Relaxed structures: P-3m1 Er2O2Se(01-11) on Pm-3m SrTiO3(100)

2 cells of Er2O2Se(01-11) on 4 of SrTiO3(100), with [2-1-10] along [010]; the film is strained by +4.6% and +3.6% in the plane and −2.8% along its normal. The learned potential PET-MAD placed the film on the substrate, for up to three pairs of terminations. DFT then relaxed up to 6 Å on each side of the interface, with the rest of the substrate held and the rest of the film rigid, and the same atoms of each slab alone.

The interface (28 Er, 88 O, 14 Se, 20 Sr and 20 Ti atoms), relaxed in r2SCAN+rVV10:
170
Lattice="3.902 0 0 0 15.6079 0 0 0 51.2" pbc="T T F"
O 1.948 1.948 6.577
O 1.948 5.85 6.577
O 1.948 9.752 6.577
O 1.948 13.654 6.577
Sr 0.004 0.002 6.785
Sr 0.004 3.904 6.785
Sr 0.004 7.806 6.785
Sr 0.004 11.708 6.785
O 3.901 1.949 8.523
Ti 1.952 1.952 8.477
O 1.95 3.9 8.522
Ti 1.952 5.854 8.477
O 3.901 5.851 8.523
O 1.95 7.802 8.522
Ti 1.952 9.756 8.477
O 3.901 9.753 8.523
O 1.95 11.704 8.522
Ti 1.952 13.658 8.477
O 3.901 13.655 8.523
O 1.95 15.606 8.522
Sr 0.002 0.001 10.531
O 1.95 1.949 10.488
Sr 0.002 3.903 10.531
O 1.95 5.851 10.488
Sr 0.002 7.805 10.531
O 1.95 9.753 10.488
Sr 0.002 11.707 10.531
O 1.95 13.655 10.488
O 1.951 0 12.424
O 0 1.951 12.424
Ti 1.951 1.951 12.424
O 1.951 3.902 12.424
O 0 5.853 12.424
Ti 1.951 5.853 12.424
O 1.951 7.804 12.424
O 0 9.755 12.424
Ti 1.951 9.755 12.424
O 1.951 11.706 12.424
O 0 13.657 12.424
Ti 1.951 13.657 12.424
Sr 0 0 14.375
O 1.951 1.951 14.375
Sr 0 3.902 14.375
O 1.951 5.853 14.375
Sr 0 7.804 14.375
O 1.951 9.755 14.375
Sr 0 11.706 14.375
O 1.951 13.657 14.375
O 1.951 0 16.326
O 0 1.951 16.326
Ti 1.951 1.951 16.326
O 1.951 3.902 16.326
O 0 5.853 16.326
Ti 1.951 5.853 16.326
O 1.951 7.804 16.326
O 0 9.755 16.326
Ti 1.951 9.755 16.326
O 1.951 11.706 16.326
O 0 13.657 16.326
Ti 1.951 13.657 16.326
Sr 0 0 18.276
O 1.951 1.951 18.276
Sr 0 3.902 18.276
O 1.951 5.853 18.276
Sr 0 7.804 18.276
O 1.951 9.755 18.276
Sr 0 11.706 18.276
O 1.951 13.657 18.276
O 1.968 3.886 20.147
O 1.937 11.689 20.147
O 0.049 1.937 20.231
Ti 1.965 1.992 20.217
Ti 1.924 5.872 20.225
O 3.896 5.853 20.204
O 3.855 9.741 20.231
Ti 1.933 9.796 20.217
O 0.008 13.657 20.204
Ti 1.973 13.676 20.226
O 1.926 7.801 20.306
O 1.978 15.605 20.306
O 1.938 5.657 22.142
O 1.964 13.46 22.142
Sr 0.09 0.032 22.201
O 2.107 2.112 22.21
Sr 0.002 3.946 22.165
Sr 3.811 7.836 22.2
O 1.794 9.917 22.21
Sr 3.898 11.75 22.164
O 3.878 5.817 23.882
O 1.884 7.767 23.906
O 0.023 13.62 23.882
O 2.017 15.57 23.906
Ti 2.094 2 24.119
Ti 1.775 5.938 24.055
Ti 1.808 9.804 24.119
Ti 2.127 13.742 24.056
O 0.244 1.859 24.176
O 3.656 9.663 24.176
O 2.128 3.88 24.524
O 1.773 11.684 24.524
O 2.442 1.636 26.052
O 1.458 9.44 26.052
Er 0.525 0.75 26.495
Er 3.376 8.554 26.495
Se 1.262 6.257 26.63
Se 2.637 14.061 26.63
Er 2.573 3.746 26.739
Er 1.327 11.55 26.739
O 0.611 2.848 27.443
O 3.289 10.652 27.443
O 0.77 0.302 28.684
O 3.13 8.106 28.684
Er 1.139 7.13 29.373
Er 2.76 14.935 29.373
Se 2.886 4.741 29.462
Se 1.013 12.545 29.462
Er 0.793 2.381 29.601
Er 3.108 10.185 29.601
O 2.765 1.404 30.283
O 1.135 9.208 30.283
O 0.974 6.634 31.536
O 2.925 14.438 31.536
Er 2.924 5.619 32.219
Er 0.973 13.423 32.219
Se 0.973 3.293 32.331
Se 2.924 11.097 32.331
Er 2.928 0.964 32.441
Er 0.977 8.768 32.441
O 2.926 7.754 33.124
O 0.975 15.558 33.124
O 2.925 5.143 34.389
O 0.974 12.947 34.389
Er 0.973 4.128 35.072
Er 2.924 11.932 35.072
Se 2.924 1.801 35.183
Se 0.973 9.605 35.183
Er 2.928 7.277 35.294
Er 0.977 15.08 35.294
O 0.975 6.263 35.976
O 2.926 14.067 35.976
O 0.974 3.651 37.242
O 2.925 11.455 37.242
Er 2.924 2.636 37.925
Er 0.973 10.44 37.925
Se 0.973 0.31 38.036
Se 2.924 8.114 38.036
Er 0.977 5.785 38.147
Er 2.928 13.589 38.147
O 2.926 4.771 38.829
O 0.975 12.575 38.829
O 2.925 2.219 40.129
O 0.974 10.023 40.129
Er 0.973 1.227 40.781
Er 2.924 9.031 40.781
Se 0.972 6.649 40.921
Se 2.923 14.454 40.921
Er 2.926 4.326 41.117
Er 0.975 12.13 41.117
O 0.975 3.305 41.798
O 2.926 11.109 41.798
O 0.974 0.678 42.918
O 2.925 8.482 42.918
Er 0.972 7.533 43.615
Er 2.923 15.337 43.615
Er 0.975 2.739 43.965
Er 2.926 10.543 43.965
Se 2.924 5.218 44.065
Se 0.973 13.022 44.065
O 2.926 1.768 44.49
O 0.975 9.572 44.49

The strained slab of P-3m1 Er2O2Se(01-11) alone (28 Er, 28 O and 14 Se atoms), relaxed in r2SCAN+rVV10:
70
Lattice="3.902 0 0 0 15.6079 0 0 0 32" pbc="T T F"
O 2.924 1.802 6.874
O 0.973 9.606 6.874
Se 0.973 6.17 7.231
Se 2.924 13.974 7.231
Er 0.973 0.871 7.354
Er 2.924 8.675 7.354
Er 2.924 3.841 7.691
Er 0.973 11.645 7.691
O 0.973 2.912 8.36
O 2.924 10.716 8.36
O 0.973 0.289 9.476
O 2.924 8.094 9.476
Er 0.973 7.086 10.12
Er 2.924 14.89 10.12
Se 2.924 4.753 10.315
Se 0.973 12.557 10.315
Er 0.974 2.353 10.458
Er 2.925 10.157 10.458
O 2.925 1.377 11.089
O 0.974 9.181 11.089
O 0.972 6.623 12.352
O 2.923 14.428 12.352
Er 2.922 5.608 13.035
Er 0.972 13.412 13.035
Se 0.972 3.282 13.146
Se 2.923 11.086 13.146
Er 2.926 0.953 13.257
Er 0.975 8.757 13.257
O 2.925 7.743 13.939
O 0.974 15.547 13.939
O 2.923 5.132 15.204
O 0.972 12.936 15.204
Er 0.972 4.117 15.887
Er 2.922 11.921 15.887
Se 2.923 1.79 15.999
Se 0.972 9.594 15.999
Er 2.926 7.266 16.109
Er 0.975 15.069 16.109
O 0.974 6.252 16.792
O 2.925 14.056 16.792
O 0.972 3.64 18.057
O 2.923 11.444 18.057
Er 2.922 2.626 18.74
Er 0.972 10.429 18.74
Se 0.972 0.299 18.852
Se 2.923 8.103 18.852
Er 0.975 5.774 18.962
Er 2.926 13.578 18.962
O 2.925 4.761 19.645
O 0.974 12.564 19.645
O 2.924 2.208 20.945
O 0.973 10.012 20.945
Er 0.972 1.216 21.597
Er 2.923 9.02 21.597
Se 0.971 6.639 21.736
Se 2.922 14.443 21.736
Er 2.924 4.315 21.933
Er 0.973 12.119 21.933
O 0.974 3.295 22.613
O 2.925 11.098 22.613
O 0.973 0.667 23.733
O 2.924 8.471 23.733
Er 0.971 7.522 24.431
Er 2.922 15.326 24.431
Er 0.974 2.728 24.781
Er 2.925 10.532 24.781
Se 2.923 5.207 24.88
Se 0.972 13.011 24.88
O 2.925 1.757 25.306
O 0.974 9.561 25.306

The interface (28 Er, 88 O, 14 Se, 20 Sr and 20 Ti atoms), relaxed in r2SCAN+rVV10:
170
Lattice="3.902 0 0 0 15.6079 0 0 0 51.2" pbc="T T F"
O 1.989 0.034 6.524
O 0.046 1.979 6.53
O 1.989 3.936 6.524
O 0.046 5.881 6.53
O 1.989 7.838 6.524
O 0.046 9.783 6.53
O 1.989 11.74 6.524
O 0.046 13.685 6.53
Ti 1.89 1.905 6.618
Ti 1.89 5.807 6.618
Ti 1.89 9.709 6.618
Ti 1.89 13.611 6.618
Sr 3.867 3.886 8.358
Sr 3.867 7.788 8.358
Sr 3.867 11.69 8.358
Sr 3.867 15.592 8.358
O 1.97 1.957 8.459
O 1.97 5.859 8.459
O 1.97 9.761 8.459
O 1.97 13.663 8.459
O 1.979 0.001 10.41
Ti 1.908 1.948 10.426
O 0.022 1.952 10.409
O 1.979 3.902 10.41
Ti 1.908 5.85 10.426
O 0.022 5.854 10.409
O 1.979 7.804 10.41
O 0.022 9.755 10.409
Ti 1.908 9.752 10.426
O 1.979 11.706 10.41
O 0.022 13.658 10.409
Ti 1.908 13.654 10.426
Sr 0 0 12.348
O 1.951 1.951 12.348
Sr 0 3.902 12.348
O 1.951 5.853 12.348
Sr 0 7.804 12.348
O 1.951 9.755 12.348
Sr 0 11.706 12.348
O 1.951 13.657 12.348
O 1.951 0 14.299
O 0 1.951 14.299
Ti 1.951 1.951 14.299
O 1.951 3.902 14.299
O 0 5.853 14.299
Ti 1.951 5.853 14.299
O 1.951 7.804 14.299
O 0 9.755 14.299
Ti 1.951 9.755 14.299
O 1.951 11.706 14.299
O 0 13.657 14.299
Ti 1.951 13.657 14.299
Sr 0 0 16.25
O 1.951 1.951 16.25
Sr 0 3.902 16.25
O 1.951 5.853 16.25
Sr 0 7.804 16.25
O 1.951 9.755 16.25
Sr 0 11.706 16.25
O 1.951 13.657 16.25
O 1.951 0 18.201
O 0 1.951 18.201
Ti 1.951 1.951 18.201
O 1.951 3.902 18.201
O 0 5.853 18.201
Ti 1.951 5.853 18.201
O 1.951 7.804 18.201
O 0 9.755 18.201
Ti 1.951 9.755 18.201
O 1.951 11.706 18.201
O 0 13.657 18.201
Ti 1.951 13.657 18.201
O 2.028 1.932 20.145
Sr 0.015 3.907 20.1
O 1.92 5.875 20.145
Sr 3.882 7.795 20.108
O 1.875 9.735 20.145
Sr 3.886 11.712 20.1
O 1.982 13.678 20.144
Sr 0.019 15.599 20.108
O 1.985 3.902 22.035
O 1.919 11.705 22.033
O 1.995 0.004 22.135
O 0.108 1.937 22.068
Ti 2.029 1.944 22.127
O 3.864 5.871 22.086
O 1.909 7.808 22.137
Ti 1.871 9.749 22.126
O 3.796 9.741 22.068
O 0.039 13.675 22.084
Ti 1.959 5.85 22.153
Ti 1.942 13.654 22.152
Sr 0.114 3.882 23.754
Sr 3.877 7.803 23.841
Sr 3.788 11.686 23.753
Sr 0.023 15.606 23.842
O 2.26 2.028 24.076
O 1.808 5.784 24.085
O 1.646 9.833 24.078
O 2.094 13.588 24.082
O 0.708 3.441 26.079
O 3.204 11.246 26.08
Er 2.635 2.464 26.502
Er 1.277 10.268 26.501
Se 0.906 0.042 26.642
Se 3.008 7.848 26.644
Er 0.938 5.491 26.844
Er 2.976 13.294 26.85
O 2.776 4.562 27.516
O 1.136 12.366 27.519
O 2.827 1.956 28.697
O 1.086 9.76 28.698
Er 0.897 0.982 29.383
Er 3.016 8.785 29.383
Se 0.961 6.401 29.512
Se 2.952 14.205 29.513
Er 2.857 4.03 29.641
Er 1.057 11.832 29.642
O 0.907 3.059 30.31
O 3.007 10.863 30.31
O 0.98 0.49 31.569
O 2.931 8.294 31.569
Er 0.98 7.279 32.252
Er 2.931 15.082 32.252
Se 2.931 4.952 32.363
Se 0.98 12.756 32.363
Er 0.984 2.623 32.473
Er 2.934 10.427 32.473
O 2.933 1.61 33.156
O 0.982 9.414 33.156
O 0.98 6.802 34.421
O 2.931 14.606 34.421
Er 2.931 5.787 35.104
Er 0.98 13.591 35.104
Se 0.98 3.461 35.216
Se 2.931 11.264 35.216
Er 2.934 1.132 35.326
Er 0.984 8.936 35.326
O 0.982 0.118 36.009
O 2.933 7.922 36.009
O 2.931 5.311 37.274
O 0.98 13.115 37.274
Er 0.98 4.295 37.957
Er 2.931 12.1 37.957
Se 2.931 1.969 38.069
Se 0.98 9.773 38.069
Er 2.934 7.444 38.179
Er 0.984 15.248 38.179
O 0.982 6.431 38.862
O 2.933 14.235 38.862
O 0.981 3.878 40.161
O 2.932 11.682 40.161
Er 2.931 2.886 40.814
Er 0.98 10.69 40.814
Se 0.979 0.505 40.953
Se 2.93 8.309 40.953
Er 0.982 5.985 41.15
Er 2.933 13.789 41.15
O 2.933 4.965 41.83
O 0.982 12.769 41.83
O 2.932 2.337 42.95
O 0.981 10.141 42.95
Er 0.979 1.389 43.648
Er 2.93 9.193 43.648
Er 2.933 4.398 43.998
Er 0.982 12.202 43.998
Se 0.98 6.877 44.097
Se 2.931 14.681 44.097
O 0.982 3.427 44.523
O 2.933 11.231 44.523
